Relaxed structures from a DFT study of the reaction MoCl5 → MoCl4* + Cl* (dissociative adsorption) on bare Mo(110)

They can include metastable forms and reference structures, such as a clean host or a free molecule. Learned potentials proposed many of the starting structures, and made any amorphous part.

A slab (Cl5Mo65, net moment 0.8 μB), relaxed in r2SCAN+rVV10 with the first 32 atoms held:
70
Lattice="10.8912 0 0 -3.6304 10.2683 0 0 0 27.5" pbc="T T F"
Mo 0.908 1.284 6
Mo 3.63 1.284 6
Mo 6.353 1.284 6
Mo 9.076 1.284 6
Mo 0 3.851 6
Mo 2.723 3.851 6
Mo 5.446 3.851 6
Mo 8.168 3.851 6
Mo -0.908 6.418 6
Mo 1.815 6.418 6
Mo 4.538 6.418 6
Mo 7.261 6.418 6
Mo -1.815 8.985 6
Mo 0.908 8.985 6
Mo 3.63 8.985 6
Mo 6.353 8.985 6
Mo 0 0 8.223
Mo 2.723 0 8.223
Mo 5.446 0 8.223
Mo 8.168 0 8.223
Mo -0.908 2.567 8.223
Mo 1.815 2.567 8.223
Mo 4.538 2.567 8.223
Mo 7.261 2.567 8.223
Mo -1.815 5.134 8.223
Mo 0.908 5.134 8.223
Mo 3.63 5.134 8.223
Mo 6.353 5.134 8.223
Mo -2.723 7.701 8.223
Mo 0 7.701 8.223
Mo 2.723 7.701 8.223
Mo 5.446 7.701 8.223
Mo 0.899 1.262 10.439
Mo 6.366 1.275 10.417
Mo 8.181 3.88 10.432
Mo 4.556 6.433 10.439
Mo 0.884 8.963 10.431
Mo 3.619 1.274 10.47
Mo 9.062 1.289 10.454
Mo 0.012 3.838 10.457
Mo 2.729 3.847 10.453
Mo 5.451 3.864 10.47
Mo -0.902 6.414 10.478
Mo 1.83 6.411 10.457
Mo 7.254 6.431 10.461
Mo -1.829 8.987 10.462
Mo 3.62 8.996 10.454
Mo 6.33 9.002 10.468
Mo 0.003 0.011 12.578
Mo 2.698 0.022 12.645
Mo 4.601 2.521 12.625
Mo -0.856 2.562 12.567
Mo 1.806 2.572 12.617
Mo 7.303 2.593 12.599
Mo -1.799 5.132 12.559
Mo 3.623 5.141 12.617
Mo 6.325 5.147 12.646
Mo 0.86 5.168 12.597
Mo 0.01 7.689 12.561
Mo 2.748 7.653 12.567
Mo 5.437 7.695 12.579
Mo 8.142 7.719 12.578
Mo 1.806 10.22 12.596
Mo 8.115 0.037 12.757
Cl 3.177 3.53 14.487
Mo 6.042 1.492 14.746
Cl 7.155 3.821 14.78
Cl 0.587 9.915 14.769
Cl 8.007 0.115 15.198
Cl 5.175 2.088 16.819

A slab (Cl5Mo65, net moment 0.8 μB), relaxed in r2SCAN+rVV10 with the first 32 atoms held:
70
Lattice="10.8912 0 0 -3.6304 10.2683 0 0 0 27.5" pbc="T T F"
Mo 0.908 1.284 6
Mo 3.63 1.284 6
Mo 6.353 1.284 6
Mo 9.076 1.284 6
Mo 0 3.851 6
Mo 2.723 3.851 6
Mo 5.446 3.851 6
Mo 8.168 3.851 6
Mo -0.908 6.418 6
Mo 1.815 6.418 6
Mo 4.538 6.418 6
Mo 7.261 6.418 6
Mo -1.815 8.985 6
Mo 0.908 8.985 6
Mo 3.63 8.985 6
Mo 6.353 8.985 6
Mo 0 0 8.223
Mo 2.723 0 8.223
Mo 5.446 0 8.223
Mo 8.168 0 8.223
Mo -0.908 2.567 8.223
Mo 1.815 2.567 8.223
Mo 4.538 2.567 8.223
Mo 7.261 2.567 8.223
Mo -1.815 5.134 8.223
Mo 0.908 5.134 8.223
Mo 3.63 5.134 8.223
Mo 6.353 5.134 8.223
Mo -2.723 7.701 8.223
Mo 0 7.701 8.223
Mo 2.723 7.701 8.223
Mo 5.446 7.701 8.223
Mo 3.606 1.262 10.431
Mo -0.008 3.828 10.439
Mo 5.458 3.842 10.417
Mo 7.273 6.447 10.432
Mo 3.648 9 10.438
Mo 0.893 1.286 10.461
Mo 6.343 1.295 10.454
Mo 9.053 1.3 10.468
Mo 2.712 3.841 10.47
Mo 8.155 3.857 10.454
Mo -0.895 6.406 10.457
Mo 1.821 6.413 10.453
Mo 4.543 6.431 10.47
Mo -1.81 8.981 10.478
Mo 0.923 8.978 10.456
Mo 6.346 8.997 10.461
Mo 10.865 0.018 12.578
Mo 4.528 2.519 12.598
Mo -0.904 2.577 12.579
Mo 1.792 2.589 12.646
Mo -1.762 5.127 12.567
Mo 0.898 5.138 12.616
Mo 3.694 5.09 12.623
Mo 6.395 5.159 12.597
Mo -2.707 7.697 12.56
Mo -0.047 7.735 12.597
Mo 2.715 7.709 12.616
Mo 5.417 7.715 12.645
Mo 1.838 10.221 12.566
Mo -0.899 10.255 12.559
Mo 4.529 10.262 12.578
Mo 7.208 2.604 12.757
Cl 2.267 6.097 14.486
Mo 5.139 4.069 14.746
Cl 3.318 2.235 14.777
Cl 6.263 6.398 14.774
Cl 7.098 2.683 15.198
Cl 4.282 4.679 16.819

A slab (Cl5Mo65), relaxed in r2SCAN+rVV10 with the first 32 atoms held:
70
Lattice="10.8912 0 0 -3.6304 10.2683 0 0 0 27.5" pbc="T T F"
Mo 0.908 1.284 6
Mo 3.63 1.284 6
Mo 6.353 1.284 6
Mo 9.076 1.284 6
Mo 0 3.851 6
Mo 2.723 3.851 6
Mo 5.446 3.851 6
Mo 8.168 3.851 6
Mo -0.908 6.418 6
Mo 1.815 6.418 6
Mo 4.538 6.418 6
Mo 7.261 6.418 6
Mo -1.815 8.985 6
Mo 0.908 8.985 6
Mo 3.63 8.985 6
Mo 6.353 8.985 6
Mo 0 0 8.223
Mo 2.723 0 8.223
Mo 5.446 0 8.223
Mo 8.168 0 8.223
Mo -0.908 2.567 8.223
Mo 1.815 2.567 8.223
Mo 4.538 2.567 8.223
Mo 7.261 2.567 8.223
Mo -1.815 5.134 8.223
Mo 0.908 5.134 8.223
Mo 3.63 5.134 8.223
Mo 6.353 5.134 8.223
Mo -2.723 7.701 8.223
Mo 0 7.701 8.223
Mo 2.723 7.701 8.223
Mo 5.446 7.701 8.223
Mo 6.335 1.279 10.441
Mo 9.059 1.269 10.437
Mo 1.823 6.442 10.429
Mo 7.281 6.423 10.436
Mo 0.91 9.001 10.431
Mo 6.343 8.973 10.439
Mo 0.897 1.278 10.471
Mo 3.616 1.276 10.458
Mo 5.444 3.845 10.471
Mo 0.007 3.853 10.465
Mo 2.723 3.869 10.472
Mo 8.16 3.85 10.46
Mo -0.895 6.42 10.453
Mo 4.551 6.404 10.464
Mo -1.817 8.993 10.469
Mo 3.633 8.984 10.452
Mo 8.119 7.686 12.544
Mo 5.434 0.036 12.581
Mo 10.866 0.014 12.636
Mo 7.309 2.536 12.616
Mo 9.965 2.522 12.606
Mo 4.587 2.562 12.61
Mo 0.968 5.137 12.636
Mo 3.588 5.191 12.638
Mo 6.346 5.159 12.612
Mo -0.018 7.739 12.614
Mo 2.752 7.701 12.552
Mo 5.441 7.718 12.586
Mo -0.833 10.189 12.624
Mo 4.55 10.257 12.559
Mo 1.76 2.583 12.703
Mo 9.026 5.148 12.667
Cl 4.918 4.243 14.531
Cl 1.495 0.701 14.569
Mo 0.343 3.704 14.593
Cl -0.311 6.148 14.681
Cl 8.708 3.313 14.751
Cl 1.735 3.567 16.426

A slab (Cl5Mo65), relaxed in r2SCAN+rVV10 with the first 32 atoms held:
70
Lattice="10.8912 0 0 -3.6304 10.2683 0 0 0 27.5" pbc="T T F"
Mo 0.908 1.284 6
Mo 3.63 1.284 6
Mo 6.353 1.284 6
Mo 9.076 1.284 6
Mo 0 3.851 6
Mo 2.723 3.851 6
Mo 5.446 3.851 6
Mo 8.168 3.851 6
Mo -0.908 6.418 6
Mo 1.815 6.418 6
Mo 4.538 6.418 6
Mo 7.261 6.418 6
Mo -1.815 8.985 6
Mo 0.908 8.985 6
Mo 3.63 8.985 6
Mo 6.353 8.985 6
Mo 0 0 8.223
Mo 2.723 0 8.223
Mo 5.446 0 8.223
Mo 8.168 0 8.223
Mo -0.908 2.567 8.223
Mo 1.815 2.567 8.223
Mo 4.538 2.567 8.223
Mo 7.261 2.567 8.223
Mo -1.815 5.134 8.223
Mo 0.908 5.134 8.223
Mo 3.63 5.134 8.223
Mo 6.353 5.134 8.223
Mo -2.723 7.701 8.223
Mo 0 7.701 8.223
Mo 2.723 7.701 8.223
Mo 5.446 7.701 8.223
Mo 6.334 1.282 10.449
Mo 9.054 1.27 10.439
Mo 1.821 6.439 10.439
Mo 7.278 6.423 10.428
Mo 6.342 8.969 10.431
Mo 0.898 1.282 10.453
Mo 3.622 1.27 10.453
Mo 5.455 3.842 10.477
Mo 8.161 3.845 10.455
Mo 0.019 3.856 10.451
Mo 2.736 3.873 10.462
Mo -0.898 6.416 10.464
Mo 4.551 6.406 10.469
Mo -1.82 8.995 10.469
Mo 0.9 8.997 10.455
Mo 3.628 8.984 10.459
Mo 4.532 10.245 12.545
Mo 5.426 0.041 12.593
Mo 9.941 2.511 12.562
Mo 4.603 2.556 12.617
Mo 6.411 5.137 12.618
Mo 3.583 5.198 12.636
Mo 9.043 5.199 12.62
Mo -0.015 7.742 12.608
Mo 2.741 7.683 12.569
Mo 5.449 7.714 12.578
Mo 8.124 7.711 12.556
Mo -0.862 10.229 12.643
Mo 7.258 10.254 12.615
Mo 1.802 2.587 12.651
Mo 7.321 2.553 12.666
Mo 0.962 5.098 12.667
Cl 4.938 4.248 14.512
Cl 1.352 0.878 14.608
Mo 0.385 3.496 14.6
Cl -0.434 5.864 14.697
Cl 8.828 2.685 14.873
Cl 1.809 3.681 16.421

A slab (Cl5Mo65), relaxed in r2SCAN+rVV10 with the first 32 atoms held:
70
Lattice="10.8912 0 0 -3.6304 10.2683 0 0 0 27.5" pbc="T T F"
Mo 0.908 1.284 6
Mo 3.63 1.284 6
Mo 6.353 1.284 6
Mo 9.076 1.284 6
Mo 0 3.851 6
Mo 2.723 3.851 6
Mo 5.446 3.851 6
Mo 8.168 3.851 6
Mo -0.908 6.418 6
Mo 1.815 6.418 6
Mo 4.538 6.418 6
Mo 7.261 6.418 6
Mo -1.815 8.985 6
Mo 0.908 8.985 6
Mo 3.63 8.985 6
Mo 6.353 8.985 6
Mo 0 0 8.223
Mo 2.723 0 8.223
Mo 5.446 0 8.223
Mo 8.168 0 8.223
Mo -0.908 2.567 8.223
Mo 1.815 2.567 8.223
Mo 4.538 2.567 8.223
Mo 7.261 2.567 8.223
Mo -1.815 5.134 8.223
Mo 0.908 5.134 8.223
Mo 3.63 5.134 8.223
Mo 6.353 5.134 8.223
Mo -2.723 7.701 8.223
Mo 0 7.701 8.223
Mo 2.723 7.701 8.223
Mo 5.446 7.701 8.223
Mo 0.899 1.275 10.442
Mo 6.363 1.292 10.437
Mo 9.091 1.281 10.449
Mo -0.909 6.408 10.432
Mo 4.549 6.42 10.43
Mo -1.822 8.975 10.442
Mo 0.885 8.978 10.447
Mo 3.643 1.294 10.46
Mo 0.013 3.849 10.462
Mo 2.73 3.845 10.494
Mo 5.438 3.866 10.451
Mo 8.169 3.856 10.454
Mo 1.812 6.418 10.482
Mo 7.26 6.414 10.459
Mo 3.642 8.977 10.453
Mo 6.345 8.988 10.45
Mo 7.256 2.574 12.549
Mo 8.172 7.688 12.541
Mo 2.714 0.012 12.59
Mo 10.848 0.025 12.63
Mo 1.759 2.583 12.648
Mo 9.954 2.585 12.58
Mo 3.673 5.102 12.642
Mo 6.321 5.144 12.586
Mo 9.083 5.106 12.579
Mo 0.813 5.195 12.615
Mo 2.817 7.697 12.569
Mo 5.479 7.667 12.584
Mo 4.601 10.247 12.625
Mo 1.827 10.258 12.586
Mo 4.616 2.552 12.716
Mo -0.017 7.675 12.713
Cl 2.119 4.383 14.532
Mo 0.463 10.216 14.621
Cl 1.597 0.669 14.749
Cl 2.956 9.455 14.697
Cl 4.7 2.234 15.206
Cl -0.077 7.917 15.195

A slab (Cl5Mo65, net moment 0.8 μB), relaxed in r2SCAN+rVV10 with the first 32 atoms held:
70
Lattice="10.8912 0 0 -3.6304 10.2683 0 0 0 25" pbc="T T F"
Mo 0.908 1.284 6
Mo 3.63 1.284 6
Mo 6.353 1.284 6
Mo 9.076 1.284 6
Mo 0 3.851 6
Mo 2.723 3.851 6
Mo 5.446 3.851 6
Mo 8.168 3.851 6
Mo -0.908 6.418 6
Mo 1.815 6.418 6
Mo 4.538 6.418 6
Mo 7.261 6.418 6
Mo -1.815 8.985 6
Mo 0.908 8.985 6
Mo 3.63 8.985 6
Mo 6.353 8.985 6
Mo 0 0 8.223
Mo 2.723 0 8.223
Mo 5.446 0 8.223
Mo 8.168 0 8.223
Mo -0.908 2.567 8.223
Mo 1.815 2.567 8.223
Mo 4.538 2.567 8.223
Mo 7.261 2.567 8.223
Mo -1.815 5.134 8.223
Mo 0.908 5.134 8.223
Mo 3.63 5.134 8.223
Mo 6.353 5.134 8.223
Mo -2.723 7.701 8.223
Mo 0 7.701 8.223
Mo 2.723 7.701 8.223
Mo 5.446 7.701 8.223
Mo 0.899 1.262 10.439
Mo 6.366 1.275 10.417
Mo 8.181 3.88 10.432
Mo 4.556 6.433 10.439
Mo 0.884 8.963 10.431
Mo 3.619 1.274 10.47
Mo 9.062 1.289 10.454
Mo 0.012 3.838 10.457
Mo 2.729 3.847 10.453
Mo 5.451 3.864 10.47
Mo -0.902 6.414 10.478
Mo 1.83 6.411 10.457
Mo 7.254 6.431 10.461
Mo -1.829 8.987 10.462
Mo 3.62 8.996 10.454
Mo 6.33 9.002 10.468
Mo 0.003 0.011 12.578
Mo 2.698 0.022 12.645
Mo 4.601 2.521 12.625
Mo -0.856 2.561 12.567
Mo 1.806 2.572 12.617
Mo 7.303 2.592 12.599
Mo -1.799 5.132 12.559
Mo 3.623 5.141 12.617
Mo 6.325 5.147 12.646
Mo 0.86 5.168 12.597
Mo 0.01 7.689 12.561
Mo 2.748 7.653 12.567
Mo 5.437 7.695 12.579
Mo 8.142 7.719 12.578
Mo 1.806 10.22 12.596
Mo 8.115 0.037 12.757
Cl 3.177 3.53 14.487
Mo 6.042 1.492 14.746
Cl 7.155 3.821 14.78
Cl 0.587 9.916 14.769
Cl 8.007 0.115 15.198
Cl 5.175 2.088 16.819

A slab (Cl5Mo65, net moment 0.8 μB), relaxed in r2SCAN+rVV10 with the first 32 atoms held:
70
Lattice="10.8912 0 0 -3.6304 10.2683 0 0 0 25" pbc="T T F"
Mo 0.908 1.284 6
Mo 3.63 1.284 6
Mo 6.353 1.284 6
Mo 9.076 1.284 6
Mo 0 3.851 6
Mo 2.723 3.851 6
Mo 5.446 3.851 6
Mo 8.168 3.851 6
Mo -0.908 6.418 6
Mo 1.815 6.418 6
Mo 4.538 6.418 6
Mo 7.261 6.418 6
Mo -1.815 8.985 6
Mo 0.908 8.985 6
Mo 3.63 8.985 6
Mo 6.353 8.985 6
Mo 0 0 8.223
Mo 2.723 0 8.223
Mo 5.446 0 8.223
Mo 8.168 0 8.223
Mo -0.908 2.567 8.223
Mo 1.815 2.567 8.223
Mo 4.538 2.567 8.223
Mo 7.261 2.567 8.223
Mo -1.815 5.134 8.223
Mo 0.908 5.134 8.223
Mo 3.63 5.134 8.223
Mo 6.353 5.134 8.223
Mo -2.723 7.701 8.223
Mo 0 7.701 8.223
Mo 2.723 7.701 8.223
Mo 5.446 7.701 8.223
Mo 3.606 1.262 10.431
Mo -0.008 3.828 10.439
Mo 5.458 3.842 10.417
Mo 7.273 6.447 10.432
Mo 3.648 9 10.438
Mo 0.893 1.286 10.461
Mo 6.343 1.295 10.454
Mo 9.053 1.3 10.468
Mo 2.712 3.841 10.47
Mo 8.155 3.857 10.454
Mo -0.895 6.406 10.457
Mo 1.821 6.413 10.453
Mo 4.543 6.431 10.47
Mo -1.81 8.981 10.478
Mo 0.923 8.978 10.456
Mo 6.346 8.997 10.461
Mo 10.865 0.018 12.578
Mo 4.529 2.519 12.598
Mo -0.904 2.577 12.579
Mo 1.792 2.589 12.646
Mo -1.762 5.127 12.567
Mo 0.898 5.138 12.616
Mo 3.694 5.09 12.623
Mo 6.395 5.159 12.597
Mo -2.707 7.697 12.56
Mo -0.047 7.735 12.597
Mo 2.715 7.709 12.616
Mo 5.417 7.715 12.645
Mo 1.838 10.221 12.566
Mo -0.899 10.255 12.559
Mo 4.529 10.262 12.578
Mo 7.208 2.604 12.757
Cl 2.267 6.097 14.486
Mo 5.139 4.069 14.746
Cl 3.318 2.235 14.777
Cl 6.263 6.398 14.774
Cl 7.098 2.683 15.198
Cl 4.282 4.679 16.819

A slab (Cl5Mo65), relaxed in r2SCAN+rVV10 with the first 32 atoms held:
70
Lattice="10.8912 0 0 -3.6304 10.2683 0 0 0 25" pbc="T T F"
Mo 0.908 1.284 6
Mo 3.63 1.284 6
Mo 6.353 1.284 6
Mo 9.076 1.284 6
Mo 0 3.851 6
Mo 2.723 3.851 6
Mo 5.446 3.851 6
Mo 8.168 3.851 6
Mo -0.908 6.418 6
Mo 1.815 6.418 6
Mo 4.538 6.418 6
Mo 7.261 6.418 6
Mo -1.815 8.985 6
Mo 0.908 8.985 6
Mo 3.63 8.985 6
Mo 6.353 8.985 6
Mo 0 0 8.223
Mo 2.723 0 8.223
Mo 5.446 0 8.223
Mo 8.168 0 8.223
Mo -0.908 2.567 8.223
Mo 1.815 2.567 8.223
Mo 4.538 2.567 8.223
Mo 7.261 2.567 8.223
Mo -1.815 5.134 8.223
Mo 0.908 5.134 8.223
Mo 3.63 5.134 8.223
Mo 6.353 5.134 8.223
Mo -2.723 7.701 8.223
Mo 0 7.701 8.223
Mo 2.723 7.701 8.223
Mo 5.446 7.701 8.223
Mo 6.335 1.279 10.441
Mo 9.059 1.269 10.437
Mo 1.823 6.442 10.429
Mo 7.281 6.422 10.436
Mo 0.91 9.001 10.431
Mo 6.343 8.973 10.439
Mo 0.897 1.278 10.471
Mo 3.616 1.276 10.458
Mo 5.444 3.845 10.471
Mo 0.007 3.853 10.465
Mo 2.723 3.869 10.472
Mo 8.16 3.85 10.46
Mo -0.895 6.42 10.453
Mo 4.551 6.404 10.464
Mo -1.817 8.993 10.469
Mo 3.633 8.984 10.452
Mo 8.119 7.686 12.544
Mo 5.434 0.036 12.581
Mo 10.866 0.014 12.636
Mo 7.309 2.536 12.616
Mo 9.965 2.522 12.606
Mo 4.587 2.562 12.61
Mo 0.968 5.137 12.636
Mo 3.588 5.191 12.638
Mo 6.346 5.159 12.612
Mo -0.018 7.739 12.614
Mo 2.752 7.701 12.552
Mo 5.441 7.718 12.586
Mo -0.833 10.189 12.624
Mo 4.55 10.257 12.559
Mo 1.76 2.583 12.703
Mo 9.026 5.147 12.667
Cl 4.917 4.243 14.531
Cl 1.495 0.701 14.569
Mo 0.343 3.704 14.593
Cl -0.311 6.148 14.681
Cl 8.708 3.313 14.751
Cl 1.735 3.567 16.426
